Relaxed crystal structures

HfSeS2 (P-1), relaxed in HSE06+D3:
{"group": "P-1", "cell": {"a": 5.104, "b": 7.191, "c": 8.962, "alpha": 90.39, "beta": 97.48, "gamma": 89.94}, "sites": [["Hf", "2i", 0.2157, 0.1259, 0.3474], ["Hf", "2i", 0.2165, 0.6218, 0.3466], ["Se", "2i", 0.0648, 0.127, 0.8288], ["Se", "2i", 0.6121, 0.1289, 0.847], ["S", "2i", 0.0272, 0.6268, 0.8259], ["S", "2i", 0.6223, 0.6283, 0.8272], ["S", "2i", 0.7367, 0.1256, 0.4479], ["S", "2i", 0.738, 0.6235, 0.4461]]}

Hf3Se2S7 (P-1), relaxed in HSE06+D3:
{"group": "P-1", "cell": {"a": 5.08, "b": 10.757, "c": 8.916, "alpha": 90.25, "beta": 97.37, "gamma": 89.95}, "sites": [["Hf", "2i", 0.2162, 0.0849, 0.3468], ["Hf", "2i", 0.2158, 0.4167, 0.3451], ["Hf", "2i", 0.2164, 0.7469, 0.3453], ["Se", "2i", 0.0663, 0.0842, 0.8285], ["Se", "2i", 0.6125, 0.0854, 0.8493], ["S", "2i", 0.0283, 0.4184, 0.8293], ["S", "2i", 0.6216, 0.4196, 0.8311], ["S", "2i", 0.0286, 0.7497, 0.8268], ["S", "2i", 0.6222, 0.7498, 0.8297], ["S", "2i", 0.7369, 0.0844, 0.4483], ["S", "2i", 0.7379, 0.4171, 0.4452], ["S", "2i", 0.7378, 0.7479, 0.4459]]}

HfZrSe6 (Pm), relaxed in HSE06+D3:
{"group": "Pm", "cell": {"a": 5.297, "b": 3.694, "c": 9.22, "beta": 97.51}, "sites": [["Hf", "1a", 0.214, 0, 0.34], ["Se", "1a", 0.0525, 0, 0.8316], ["Se", "1a", 0.6134, 0, 0.8417], ["Se", "1a", 0.7365, 0, 0.4441], ["Zr", "1b", 0.7859, 0.5, 0.6606], ["Se", "1b", 0.9473, 0.5, 0.1698], ["Se", "1b", 0.3882, 0.5, 0.16], ["Se", "1b", 0.2626, 0.5, 0.5545]]}

Hf2SeS5 (Pm), relaxed in HSE06+D3:
{"group": "Pm", "cell": {"a": 5.066, "b": 7.161, "c": 8.876, "beta": 97.33}, "sites": [["Hf", "1a", 0.216, 0, 0.345], ["Hf", "1b", 0.2172, 0.5, 0.3441], ["Hf", "2c", 0.7844, 0.252, 0.655], ["Se", "1a", 0.0681, 0, 0.8311], ["Se", "1a", 0.6129, 0, 0.8525], ["S", "1b", 0.0285, 0.5, 0.83], ["S", "1b", 0.6206, 0.5, 0.8311], ["S", "2c", 0.9706, 0.2503, 0.1719], ["S", "2c", 0.3781, 0.2499, 0.1679], ["S", "1a", 0.7375, 0, 0.4467], ["S", "1b", 0.7391, 0.5, 0.4449], ["S", "2c", 0.2631, 0.2511, 0.5535]]}

HfTiSeS5 (Pm), relaxed in r2SCAN+rVV10:
{"group": "Pm", "cell": {"a": 5.108, "b": 7.044, "c": 8.992, "beta": 97.49}, "sites": [["Ti", "1a", 0.2146, 0, 0.3457], ["Ti", "1b", 0.216, 0.5, 0.345], ["Hf", "2c", 0.7825, 0.2517, 0.6476], ["Se", "1a", 0.0711, 0, 0.8243], ["Se", "1a", 0.6169, 0, 0.85], ["S", "1b", 0.0242, 0.5, 0.8269], ["S", "1b", 0.6161, 0.5, 0.8235], ["S", "2c", 0.977, 0.2503, 0.1819], ["S", "2c", 0.3744, 0.25, 0.1793], ["S", "1a", 0.7339, 0, 0.4417], ["S", "1b", 0.7367, 0.5, 0.4401], ["S", "2c", 0.2598, 0.251, 0.5428]]}

Hf5Se2S13 (P21/m), relaxed in HSE06+D3:
{"group": "P2_1/m", "cell": {"a": 5.059, "b": 17.887, "c": 8.864, "beta": 97.28}, "sites": [["Hf", "2e", 0.2155, 0.25, 0.3472], ["Hf", "4f", 0.2161, 0.0502, 0.3447], ["Hf", "4f", 0.2165, 0.8513, 0.3428], ["Se", "2e", 0.0683, 0.25, 0.8317], ["Se", "2e", 0.6141, 0.25, 0.856], ["S", "4f", 0.0287, 0.0491, 0.8309], ["S", "4f", 0.6205, 0.0484, 0.8333], ["S", "4f", 0.0301, 0.8498, 0.8269], ["S", "4f", 0.6222, 0.8495, 0.8308], ["S", "2e", 0.7368, 0.25, 0.4491], ["S", "4f", 0.738, 0.0499, 0.4458], ["S", "4f", 0.7375, 0.8507, 0.4445]]}
